Computed properties of AgGeSeF (P4/nmm)

This crystal was derived from AgPbSeF (P4/nmm; itself a constructed crystal) by replacing Pb by Ge.

Method
Our DFT code relaxed the cell in r2SCAN, with our DFT code's soft PAW datasets, plane waves to 500 eV, Gaussian smearing of 0.1 eV. That geometry also served for the hybrid HSE06 (VASP). A copy was also relaxed with PBEsol (our DFT code) and the machine-learned potential SevenNet-0.

Computing times, on virtual CPUs of a shared AMD EPYC server
Method | k-points | One run
r2SCAN (our DFT code) | 9×9×4 | 54 s on 1 CPU
r2SCAN (VASP) | 9×9×4 | not given
PBEsol (our DFT code) | 9×9×4 | 30 s on 1 CPU
HSE06 (VASP) | 8×8×4 | not given
SevenNet-0 | n/a | under 1 s on 1 CPU
One run is the wall time to compute the 8-atom cell from scratch, at fixed geometry with those k-points, plus any analysis of its bands, orbitals and charges, which differs between methods. HSE06 (VASP) takes its exact exchange from every second k-point along each axis.

A machine-learned potential finds that this structure, once disturbed, distorts and gains at least 111 meV per atom. The HSE06 k-mesh misses a band edge, which was reached by a step of 0.49 eV along the r2SCAN bands.

Structure
The crystal is tetragonal (P4/nmm). Its primitive cell in extended XYZ format, in Å:
8
Lattice="-3.8915 0 0 0 -3.8915 0 0 0 9.2995" pbc="T T T"
F 0 0 4.65
F -1.946 -1.946 4.65
Se -1.946 0 7.298
Se 0 -1.946 2.001
Ag 0 0 0
Ag -1.946 -1.946 0
Ge -1.946 0 3.277
Ge 0 -1.946 6.023

Ge has 4 F at 2.38 Å.

Properties
Band gap (eV): r2SCAN gives 1.14, HSE06 gives 1.67, PBEsol gives 0.85
Formation energy (eV/atom): r2SCAN gives −0.710, PBEsol gives −0.716, SevenNet-0 gives −0.727
Volume per atom (Å³): r2SCAN gives 17.60, PBEsol gives 16.97, SevenNet-0 gives 18.94
Harmonic-mean electron mass (m_e): r2SCAN gives 0.598
Harmonic-mean hole mass (m_e): r2SCAN gives 0.42, PBEsol gives 0.34
Highest TO phonon at Γ (cm⁻¹): PBEsol gives 250, SevenNet-0 gives 269

In r2SCAN the gap is indirect; the conduction edge is mainly Ge p.

Stability
At 0 K, PBEsol finds it unstable, with imaginary vibration at the zone centre (down to 143i cm⁻¹).